Relaxed crystal structures

LiBaInBi2 (I-4m2), relaxed in r2SCAN+rVV10:
{"group": "I-4m2", "cell": {"a": 4.625, "c": 14.747}, "sites": [["Li", "2a", 0, 0, 0], ["Ba", "2c", 0, 0.5, 0.25], ["In", "2b", 0, 0, 0.5], ["Bi", "4f", 0, 0.5, 0.627]]}

KCuZnTe2 (I-4m2), relaxed in r2SCANh:
{"group": "I-4m2", "cell": {"a": 4.268, "c": 15.028}, "sites": [["K", "2a", 0, 0, 0], ["Cu", "2c", 0, 0.5, 0.25], ["Zn", "2d", 0, 0.5, 0.75], ["Te", "4e", 0, 0, 0.3584]]}
